Relaxed crystal structures

Rh4InAs3 (Imm2), relaxed in r2SCAN:
{"group": "Imm2", "cell": {"a": 3.62, "b": 11.434, "c": 6.342}, "sites": [["Rh", "4d", 0, 0.1287, 0], ["Rh", "4d", 0, 0.3619, 0.0973], ["In", "2a", 0, 0, 0.381], ["As", "2b", 0, 0.5, 0.3765], ["As", "4d", 0, 0.2845, 0.7258]]}

RhZnAs (F-43m), relaxed in r2SCAN:
{"group": "F-43m", "cell": {"a": 5.848}, "sites": [["As", "4a", 0, 0, 0], ["Zn", "4b", 0.5, 0.5, 0.5], ["Rh", "4c", 0.25, 0.25, 0.25]]}

RhGaAs (F-43m), relaxed in r2SCAN:
{"group": "F-43m", "cell": {"a": 5.889}, "sites": [["As", "4a", 0, 0, 0], ["Ga", "4b", 0.5, 0.5, 0.5], ["Rh", "4c", 0.25, 0.25, 0.25]]}

RhAsTe (P213), relaxed in r2SCAN:
{"group": "P2_13", "cell": {"a": 6.204}, "sites": [["Rh", "4a", 0.9892, 0.9892, 0.9892], ["As", "4a", 0.3779, 0.3779, 0.3779], ["Te", "4a", 0.6219, 0.6219, 0.6219]]}

Rh4As3Te5 (R3), relaxed in r2SCAN:
{"group": "R3", "cell": {"a": 8.92, "c": 10.803}, "sites": [["Rh", "3a", 0, 0, 0.989], ["Rh", "9b", 0.1793, 0.844, 0.336], ["As", "9b", 0.913, 0.33, 0.2082], ["Te", "9b", 0.7519, 0.0053, 0.1243], ["Te", "3a", 0, 0, 0.3726], ["Te", "3a", 0, 0, 0.6324]]}

Rh2GeAs (Pmn21), relaxed in r2SCAN:
{"group": "Pmn2_1", "cell": {"a": 3.575, "b": 5.555, "c": 6.176}, "sites": [["Rh", "2a", 0, 0.7467, 0.201], ["Rh", "2a", 0, 0.2517, 0.2999], ["Ge", "2a", 0, 0.9469, 0.586], ["As", "2a", 0, 0.4356, 0.9226]]}

Rh2GaAs (Pmc21), relaxed in r2SCAN:
{"group": "Pmc2_1", "cell": {"a": 3.403, "b": 6.334, "c": 5.674}, "sites": [["Rh", "2a", 0, 0.9614, -0.0017], ["Rh", "2b", 0.5, 0.5486, 0], ["Ga", "2a", 0, 0.3235, 0.2012], ["As", "2b", 0.5, 0.184, 0.8151]]}

LiMgRhAs (F-43m), relaxed in PBEsol:
{"group": "F-43m", "cell": {"a": 6.105}, "sites": [["As", "4a", 0, 0, 0], ["Li", "4b", 0.5, 0.5, 0.5], ["Rh", "4c", 0.25, 0.25, 0.25], ["Mg", "4d", 0.75, 0.75, 0.75]]}

Rh2BiAs (Pmn21), relaxed in PBEsol:
{"group": "Pmn2_1", "cell": {"a": 3.604, "b": 6.349, "c": 6.161}, "sites": [["Rh", "2a", 0, 0.7209, 0.201], ["Rh", "2a", 0, 0.2968, 0.3143], ["Bi", "2a", 0, 0.9587, 0.5918], ["As", "2a", 0, 0.4462, 0.9221]]}

RuRhAs2 (Pmn21), relaxed in r2SCAN:
{"group": "Pmn2_1", "cell": {"a": 3.594, "b": 5.582, "c": 6.144}, "sites": [["Rh", "2a", 0, 0.7471, 0.201], ["Ru", "2a", 0, 0.2458, 0.2975], ["As", "2a", 0, 0.9435, 0.5842], ["As", "2a", 0, 0.4463, 0.9167]]}

OsRhAs2 (Pmn21), relaxed in PBEsol:
{"group": "Pmn2_1", "cell": {"a": 3.64, "b": 5.55, "c": 6.078}, "sites": [["Rh", "2a", 0, 0.7495, 0.201], ["Os", "2a", 0, 0.2478, 0.3019], ["As", "2a", 0, 0.9406, 0.5901], ["As", "2a", 0, 0.4457, 0.9155]]}

RuRhAs2 (P21/m), relaxed in r2SCAN:
{"group": "P2_1/m", "cell": {"a": 5.574, "b": 3.604, "c": 6.149, "beta": 89.68}, "sites": [["Ru", "2e", -0.0036, 0.25, 0.2013], ["Rh", "2e", 0.4963, 0.25, 0.2958], ["As", "2e", 0.1874, 0.25, 0.5823], ["As", "2e", 0.7037, 0.25, 0.9141]]}

OsRhAs2 (P21/m), relaxed in r2SCAN:
{"group": "P2_1/m", "cell": {"a": 5.579, "b": 3.673, "c": 6.126, "beta": 89.36}, "sites": [["Os", "2e", 0.9951, 0.25, 0.2013], ["Rh", "2e", 0.4942, 0.25, 0.2951], ["As", "2e", 0.185, 0.25, 0.5844], ["As", "2e", 0.7049, 0.25, 0.9099]]}
